Relaxed surfaces of MgPbCdO4 (P4122)

Miller indices refer to the conventional cell with roughly a = 6.4 Å, c = 9.0 Å. A slab's termination, or an adsorbate's site, needn't be the most stable one. Unless it was free, the lattice is the bulk crystal's, which may come from another functional.

A (001) slab (16 Cd, 16 Mg, 64 O and 16 Pb atoms), relaxed in r2SCAN+rVV10:
112
Lattice="9.0453 0 0 0 9.0453 0 0 0 32.5905" pbc="T T F"
Cd 5.299 3.081 7.931
O 0.939 1.224 8.22
O 7.955 3.107 8.227
O 5.462 5.441 8.194
O 3.672 7.593 8.225
O 5.851 1.055 8.391
Pb 1.083 3.291 8.41
O 1.313 5.424 8.427
Pb 5.717 7.667 8.39
Mg 7.98 1.054 8.484
O 3.275 3.519 8.453
Mg 3.438 5.576 8.492
O 7.714 8.031 8.462
Cd 2.335 9 9.291
Cd 7.011 4.568 9.545
O 7.836 0.98 10.518
O 3.332 5.507 10.519
Pb 5.712 1.173 10.61
O 1.277 3.537 10.576
Mg 3.423 3.451 10.618
Pb 1.219 5.778 10.589
O 5.817 8.02 10.561
Mg 7.997 7.999 10.612
O 3.504 1.282 10.676
O 5.523 3.318 10.67
O 1.045 7.899 10.726
O 8.068 5.91 10.754
Cd 9.036 2.247 11.781
Cd 4.515 6.774 11.795
O 3.517 3.33 12.698
O 8.046 7.879 12.727
O 5.506 1.322 12.795
O 1 5.859 12.799
Pb 3.289 1.217 12.878
Mg 5.573 3.48 12.854
Pb 7.84 5.772 12.939
Mg 1.056 8.011 12.869
O 7.726 3.552 12.964
O 3.203 8.056 12.98
O 1.181 1.012 13.078
O 5.722 5.529 13.07
Cd 6.773 0.007 14.019
Cd 2.261 4.523 14
O 5.702 3.498 14.97
O 1.18 8.023 14.987
O 3.205 0.986 15.075
O 7.729 5.507 15.112
Mg 1.044 1.036 15.161
O 0.986 3.209 15.228
Pb 7.813 3.288 15.161
Mg 5.558 5.554 15.161
O 5.51 7.724 15.236
Pb 3.292 7.818 15.17
O 8.03 1.175 15.334
O 3.501 5.698 15.332
Cd 4.512 2.263 16.279
Cd 0.01 6.785 16.311
O 1.022 1.175 17.258
O 5.538 5.697 17.256
Mg 8.01 1.032 17.43
O 8.058 3.202 17.355
Pb 1.231 3.295 17.42
Mg 3.479 5.558 17.429
O 3.537 7.732 17.362
Pb 5.755 7.811 17.429
O 5.838 0.984 17.478
O 1.317 5.509 17.516
O 3.343 3.5 17.604
O 7.866 8.02 17.62
Cd 2.261 0 18.591
Cd 6.795 4.53 18.572
O 7.846 1.007 19.52
O 3.342 5.534 19.513
O 1.319 3.533 19.611
O 5.842 8.074 19.627
Pb 5.728 1.249 19.651
Mg 3.466 3.488 19.722
Pb 1.233 5.739 19.712
Mg 7.995 8.003 19.737
O 3.523 1.336 19.792
O 8.062 5.845 19.796
O 5.522 3.357 19.864
O 1.006 7.853 19.892
Cd 0.007 2.251 20.796
Cd 4.532 6.769 20.81
O 5.5 1.388 21.837
O 3.477 3.376 21.865
O 1.019 5.804 21.914
O 8.045 7.84 21.92
Pb 3.304 1.255 22.001
Mg 5.571 3.477 21.979
O 7.751 3.497 22.029
Pb 7.856 5.695 21.98
Mg 1.1 7.974 21.972
O 3.245 8.06 22.015
O 1.191 0.985 22.072
O 5.732 5.503 22.073
Cd 6.557 0.045 23.045
Cd 2.187 4.478 23.299
Mg 1.085 1.054 24.098
O 5.854 3.508 24.129
Mg 5.588 5.576 24.106
O 1.248 8.041 24.137
O 3.21 0.901 24.163
Pb 7.851 3.144 24.201
O 7.717 5.578 24.2
Pb 3.44 7.814 24.18
O 8.106 0.918 24.396
O 0.85 3.07 24.366
O 3.584 5.747 24.371
O 5.613 7.63 24.363
Cd 8.269 7.604 24.659

A (211) slab (16 Cd, 16 Mg, 64 O and 16 Pb atoms), relaxed in r2SCAN+rVV10 with the first 43 atoms held:
112
Lattice="11.1108 0 0 -3.7471 12.2605 0 0 0 25.1113" pbc="T T F"
O 1.074 11.141 10.645
O 2.825 5.066 10.748
Cd 1.864 1.382 10.857
Cd -0.007 7.513 10.853
Mg 5.572 0.759 11.089
Pb -0.843 3.984 11.138
Mg 2.833 10.107 11.142
Mg -2.866 9.932 11.249
Pb 4.557 3.795 11.253
Pb 3.698 7.025 11.311
Cd 9.279 0.269 11.537
Cd 7.404 6.395 11.536
O 6.41 2.671 11.67
O 4.501 8.962 11.707
O 3.472 11.952 11.836
O -1.107 9.019 11.943
O 0.889 2.955 12.038
O 0.077 5.696 12.018
O 5.358 5.733 11.979
O -1.942 11.753 11.974
Pb -0.016 10.783 12.445
Mg 1.857 4.789 12.667
O 4.733 0.405 13.056
O 1.909 9.923 13.094
O 9.468 3.746 13.193
O 3.637 3.799 13.179
O 2.895 6.495 13.216
O 7.606 9.709 13.207
O 8.503 6.679 13.374
O 10.254 0.604 13.476
Cd 7.422 3.051 13.581
Cd 5.546 9.18 13.585
Mg -1.857 8.558 13.817
Mg -0.848 5.645 13.871
Pb 2.839 11.782 13.866
Pb 0.016 2.563 14.039
Mg 4.563 5.47 13.977
Pb -2.872 11.594 13.982
Cd 3.722 1.933 14.264
Cd 1.85 8.067 14.266
O 0.819 4.5 14.436
O -1.019 10.47 14.398
O -0.21 7.49 14.564
Mg 2.106 1.625 7.597
O 2.216 6.759 7.584
O 1.867 10.278 7.592
O 3.683 0.637 7.686
O 7.715 6.395 7.746
O 9.315 0.354 7.923
O 2.932 3.271 7.913
O 8.562 3.388 7.983
O 6.635 9.421 7.982
Cd 3.493 11.82 8.16
Cd 5.789 5.942 8.426
Pb 2.73 8.523 8.425
Mg 10.066 2.185 8.541
Mg 9.241 5.265 8.488
Mg 4.529 2.196 8.577
Pb 8.358 8.248 8.565
Pb 7.155 11.404 8.57
Cd 1.883 4.949 8.693
Cd 0.091 11.027 8.658
O 0.705 1.121 8.797
O -1.033 7.119 8.948
O -0.163 4.119 9.07
O -2.023 10.318 9.061
O 6.281 1.233 9.17
O 5.498 3.962 9.227
O 4.588 7.42 9.337
O 3.904 10.074 9.363
Pb 7.414 2.972 9.673
Mg 5.594 9.162 9.97
O 8.407 4.857 10.377
O 3.918 1.9 10.522
O 9.339 2.127 10.451
O 2.025 8.241 10.495
O 7.378 8.262 10.468
O 6.597 10.924 10.542
O 6.278 4.527 14.631
O 5.479 7.253 14.61
O 7.504 1.234 14.741
O 1.678 1.267 14.658
O 4.612 10.801 14.709
Pb 7.424 6.274 15.161
Mg 9.295 0.322 15.429
O 8.364 8.111 15.686
O 9.331 5.444 15.846
O 10.305 2.032 15.964
O 2.005 11.488 15.975
O 7.351 11.619 15.968
O 3.874 5.295 16.084
O 4.755 2.208 16.196
O 2.972 8.485 16.245
Cd 1.697 4.851 16.419
Cd -0.079 10.892 16.399
Mg 5.644 4.085 16.498
Mg 0.931 1.107 16.603
Mg 6.592 1.217 16.551
Pb 4.7 7.202 16.623
Pb -0.815 7.403 16.627
Pb 3.863 10.363 16.702
Cd 8.971 3.523 16.773
Cd 7.752 9.734 16.97
O 6.381 5.988 17.083
O 8.162 0.003 17.192
O 1.7 2.86 17.287
O 7.065 2.969 17.294
O 5.534 9.089 17.297
O 2.526 0.173 17.396
O 0.678 6.376 17.523
O -1.16 9.314 17.477
Pb 3.484 1.965 17.951

A (001) slab (24 Cd, 24 Mg, 96 O and 24 Pb atoms), relaxed in r2SCAN+rVV10 with the first 62 atoms held:
168
Lattice="9.0453 0 0 0 9.0453 0 0 0 41.6758" pbc="T T F"
O 8.028 1.18 15.335
O 3.505 5.703 15.335
Cd 4.523 2.259 16.295
Cd 0 6.782 16.295
O 1.017 1.18 17.255
O 5.54 5.703 17.255
Mg 8.003 1.042 17.431
O 8.057 3.207 17.352
Pb 1.226 3.296 17.431
Mg 3.48 5.565 17.431
O 3.534 7.73 17.352
Pb 5.749 7.819 17.431
O 5.838 0.989 17.51
O 1.316 5.511 17.51
O 3.342 3.505 17.607
O 7.865 8.028 17.607
Cd 2.264 0 18.567
Cd 6.786 4.523 18.567
O 7.865 1.017 19.526
O 3.342 5.54 19.526
O 1.316 3.534 19.623
O 5.838 8.057 19.623
Pb 5.749 1.226 19.702
Mg 3.48 3.48 19.702
Pb 1.226 5.749 19.702
Mg 8.003 8.003 19.702
O 3.534 1.316 19.781
O 8.057 5.838 19.781
O 5.54 3.342 19.878
O 1.017 7.865 19.878
Cd 0 2.264 20.838
Cd 4.523 6.786 20.838
O 3.505 3.342 21.798
O 8.028 7.865 21.798
O 5.511 1.316 21.894
O 0.989 5.838 21.894
Pb 3.296 1.226 21.974
Mg 5.565 3.48 21.974
Pb 7.819 5.749 21.974
Mg 1.042 8.003 21.974
O 1.18 1.017 22.149
O 7.73 3.534 22.053
O 5.703 5.54 22.149
O 3.207 8.057 22.053
Cd 6.782 0 23.109
Cd 2.259 4.523 23.109
O 5.703 3.505 24.069
O 1.18 8.028 24.069
Mg 1.042 1.042 24.245
O 3.207 0.989 24.166
Pb 7.819 3.296 24.245
O 7.73 5.511 24.166
Mg 5.565 5.565 24.245
Pb 3.296 7.819 24.245
O 0.989 3.207 24.324
O 5.511 7.73 24.324
O 8.028 1.18 24.421
O 3.505 5.703 24.421
Cd 4.523 2.259 25.381
Cd 0 6.782 25.381
O 1.017 1.18 26.34
O 5.54 5.703 26.34
Cd 5.297 3.087 7.929
O 0.938 1.231 8.22
O 7.953 3.114 8.226
O 5.461 5.449 8.193
O 3.671 7.6 8.226
O 5.849 1.061 8.39
Pb 1.082 3.298 8.409
O 1.312 5.431 8.427
Pb 5.716 7.674 8.389
Mg 7.979 1.061 8.484
O 3.274 3.526 8.452
Mg 3.437 5.583 8.492
O 7.714 8.038 8.462
Cd 2.335 9.008 9.292
Cd 7.008 4.573 9.544
O 7.835 0.987 10.517
O 3.332 5.514 10.518
Pb 5.711 1.179 10.61
O 1.277 3.544 10.575
Mg 3.422 3.457 10.618
Pb 1.219 5.784 10.59
O 5.817 8.026 10.561
Mg 7.996 8.006 10.61
O 3.503 1.289 10.678
O 5.522 3.324 10.67
O 1.045 7.905 10.726
O 8.067 5.916 10.751
Cd 9.037 2.252 11.78
Cd 4.516 6.779 11.794
O 3.515 3.338 12.699
O 8.045 7.884 12.725
O 5.506 1.328 12.795
O 0.999 5.863 12.799
Pb 3.289 1.225 12.882
Mg 5.571 3.485 12.856
Pb 7.837 5.776 12.934
Mg 1.055 8.017 12.869
O 7.724 3.556 12.961
O 3.202 8.063 12.976
O 1.181 1.018 13.08
O 5.72 5.533 13.07
Cd 6.773 0.013 14.018
Cd 2.261 4.528 14.006
O 5.701 3.498 14.974
O 1.18 8.027 14.986
O 3.209 0.991 15.079
O 7.724 5.508 15.105
Mg 1.044 1.041 15.163
O 0.986 3.216 15.234
Pb 7.814 3.292 15.159
Mg 5.559 5.557 15.163
O 5.512 7.731 15.235
Pb 3.293 7.821 15.164
O 8.056 3.208 26.44
O 3.537 7.738 26.442
Mg 8.009 1.034 26.513
Pb 1.23 3.299 26.512
Mg 3.479 5.564 26.513
Pb 5.754 7.814 26.517
O 5.844 0.985 26.57
O 1.314 5.514 26.597
O 3.343 3.504 26.69
O 7.867 8.02 26.702
Cd 2.262 0.005 27.67
Cd 6.795 4.535 27.657
O 7.848 1.01 28.606
O 3.342 5.541 28.595
Pb 5.731 1.253 28.742
O 1.32 3.54 28.699
O 5.844 8.078 28.715
Mg 3.468 3.494 28.807
Pb 1.233 5.748 28.794
Mg 7.997 8.007 28.82
O 3.524 1.34 28.876
O 8.062 5.851 28.881
O 5.523 3.361 28.95
O 1.008 7.861 28.977
Cd 0.007 2.257 29.882
Cd 4.53 6.774 29.896
O 5.501 1.394 30.925
O 3.478 3.382 30.949
O 1.02 5.811 30.998
O 8.046 7.847 31.005
Pb 3.303 1.262 31.086
Mg 5.572 3.483 31.065
O 7.751 3.504 31.115
Pb 7.857 5.702 31.065
Mg 1.1 7.98 31.058
O 3.246 8.066 31.101
O 1.191 0.991 31.158
O 5.733 5.51 31.159
Cd 6.56 0.051 32.132
Cd 2.188 4.485 32.383
O 3.21 0.908 33.249
Mg 1.086 1.061 33.184
O 5.854 3.515 33.214
Mg 5.589 5.583 33.192
O 1.249 8.049 33.224
Pb 7.852 3.152 33.286
O 7.719 5.584 33.285
Pb 3.441 7.821 33.266
O 0.852 3.078 33.45
O 8.107 0.926 33.483
O 3.584 5.754 33.456
O 5.615 7.637 33.45
Cd 8.271 7.609 33.746
